Relaxed surfaces of CoCr2B2 (P4/mbm)

Miller indices refer to the conventional cell with roughly a = 5.5 Å, c = 3.0 Å. A slab's termination, or an adsorbate's site, needn't be the most stable one. Unless it was free, the lattice is the bulk crystal's, which may come from another functional.

A (201) slab (16 B, 8 Co and 16 Cr atoms, net moment 18.4 μB), relaxed in RPBE:
40
Lattice="5.4245 0 0 0 8.1145 0 0 0 21.2784" pbc="T T F"
B 3.41 2.724 7.199
B 4.727 6.781 7.199
Cr 3.733 0.57 7.4
Cr 4.404 4.627 7.4
Co 5.404 2.364 7.712
Co 2.733 6.421 7.712
B 2.031 1.88 7.816
B 0.681 5.938 7.816
Cr 0.874 0.004 7.915
Cr 1.838 4.062 7.915
B 4.783 0.872 9.208
B 3.353 4.929 9.208
Cr 3.63 2.72 9.373
Cr 4.506 6.777 9.373
Co 2.708 0.384 9.548
Co 0.004 4.441 9.548
Cr 0.989 2.181 9.92
Cr 1.724 6.239 9.92
B 0.639 0.018 10.093
B 2.074 4.075 10.093
B 4.786 3.088 11.185
B 3.351 7.146 11.185
Cr 4.436 0.925 11.358
Cr 3.701 4.982 11.358
Co 2.716 2.722 11.73
Co 5.42 6.78 11.73
Cr 1.794 0.386 11.905
Cr 0.918 4.443 11.905
B 0.641 2.234 12.071
B 2.071 6.291 12.071
Cr 4.55 3.102 13.363
Cr 3.587 7.159 13.363
B 3.393 1.226 13.462
B 4.743 5.283 13.462
Co 0.021 0.743 13.566
Co 2.692 4.8 13.566
Cr 1.691 2.536 13.879
Cr 1.021 6.593 13.879
B 2.015 0.382 14.079
B 0.697 4.44 14.079

A (201) slab with H added as an adsorbate (16 B, 8 Co, 16 Cr and 1 H atoms, net moment 19.3 μB), relaxed in RPBE with the first 20 atoms held:
41
Lattice="5.4245 0 0 0 8.1145 0 0 0 21.2784" pbc="T T F"
B 3.41 2.724 5.949
B 4.727 6.781 5.949
Cr 3.733 0.57 6.15
Cr 4.404 4.627 6.15
Co 5.404 2.364 6.462
Co 2.733 6.421 6.462
B 2.031 1.88 6.566
B 0.681 5.938 6.566
Cr 0.874 0.004 6.665
Cr 1.838 4.062 6.665
B 4.783 0.872 7.958
B 3.353 4.929 7.958
Cr 3.63 2.72 8.123
Cr 4.506 6.777 8.123
Co 2.708 0.384 8.298
Co 0.004 4.441 8.298
Cr 0.989 2.181 8.67
Cr 1.724 6.239 8.67
B 0.639 0.018 8.843
B 2.074 4.075 8.843
B 4.79 3.088 9.931
B 3.348 7.149 9.934
Cr 4.442 0.917 10.109
Cr 3.696 4.98 10.106
Co 2.72 2.711 10.475
Co 5.421 6.76 10.461
Cr 1.789 0.378 10.663
Cr 0.926 4.443 10.654
B 0.638 2.226 10.834
B 2.07 6.295 10.825
Cr 4.547 3.118 12.108
Cr 3.602 7.167 12.126
B 3.384 1.251 12.168
B 4.747 5.276 12.174
Co 2.69 4.816 12.315
Co 0.02 0.78 12.386
Cr 1.703 2.552 12.635
Cr 0.997 6.602 12.643
B 2.035 0.394 12.826
B 0.7 4.45 12.826
H 4.984 7.587 13.334

A (201) slab with H added as an adsorbate (16 B, 8 Co, 16 Cr and 1 H atoms, net moment 19.1 μB), relaxed in RPBE with the first 20 atoms held:
41
Lattice="5.4245 0 0 0 8.1145 0 0 0 21.2784" pbc="T T F"
B 3.41 2.724 5.949
B 4.727 6.781 5.949
Cr 3.733 0.57 6.15
Cr 4.404 4.627 6.15
Co 5.404 2.364 6.462
Co 2.733 6.421 6.462
B 2.031 1.88 6.566
B 0.681 5.938 6.566
Cr 0.874 0.004 6.665
Cr 1.838 4.062 6.665
B 4.783 0.872 7.958
B 3.353 4.929 7.958
Cr 3.63 2.72 8.123
Cr 4.506 6.777 8.123
Co 2.708 0.384 8.298
Co 0.004 4.441 8.298
Cr 0.989 2.181 8.67
Cr 1.724 6.239 8.67
B 0.639 0.018 8.843
B 2.074 4.075 8.843
B 4.788 3.086 9.931
B 3.349 7.152 9.928
Cr 4.439 0.922 10.107
Cr 3.703 4.987 10.102
Co 2.719 2.724 10.479
Co 0 6.779 10.491
Cr 1.794 0.393 10.651
Cr 0.921 4.44 10.666
B 0.642 2.237 10.829
B 2.071 6.3 10.818
Cr 4.522 3.108 12.1
B 4.755 5.315 12.148
Cr 3.577 7.175 12.102
B 3.395 1.228 12.232
Co 0.022 0.755 12.326
Co 2.7 4.819 12.302
Cr 1.72 2.537 12.641
Cr 1.031 6.618 12.64
B 2.019 0.39 12.838
B 0.704 4.478 12.856
H 0.333 3.435 13.599

A (201) slab with N added as an adsorbate (16 B, 8 Co, 16 Cr and 1 N atoms, net moment 17.5 μB), relaxed in RPBE with the first 20 atoms held:
41
Lattice="5.4245 0 0 0 8.1145 0 0 0 21.2784" pbc="T T F"
B 3.41 2.724 5.949
B 4.727 6.781 5.949
Cr 3.733 0.57 6.15
Cr 4.404 4.627 6.15
Co 5.404 2.364 6.462
Co 2.733 6.421 6.462
B 2.031 1.88 6.566
B 0.681 5.938 6.566
Cr 0.874 0.004 6.665
Cr 1.838 4.062 6.665
B 4.783 0.872 7.958
B 3.353 4.929 7.958
Cr 3.63 2.72 8.123
Cr 4.506 6.777 8.123
Co 2.708 0.384 8.298
Co 0.004 4.441 8.298
Cr 0.989 2.181 8.67
Cr 1.724 6.239 8.67
B 0.639 0.018 8.843
B 2.074 4.075 8.843
B 4.789 3.087 9.939
B 3.341 7.152 9.924
Cr 4.442 0.932 10.115
Cr 3.709 4.988 10.095
Co 2.719 2.736 10.471
Co 0.001 6.79 10.493
Cr 1.793 0.412 10.648
Cr 0.907 4.443 10.67
B 0.644 2.246 10.838
B 2.061 6.293 10.807
B 4.757 5.332 12.095
Cr 3.559 7.145 12.079
B 3.389 1.215 12.157
Cr 4.552 3.083 12.164
Co 0.01 0.658 12.316
Co 2.711 4.762 12.273
Cr 1.05 6.586 12.635
Cr 1.671 2.509 12.667
B 2.041 0.374 12.821
B 0.664 4.515 13.001
N 0.309 3.247 13.653
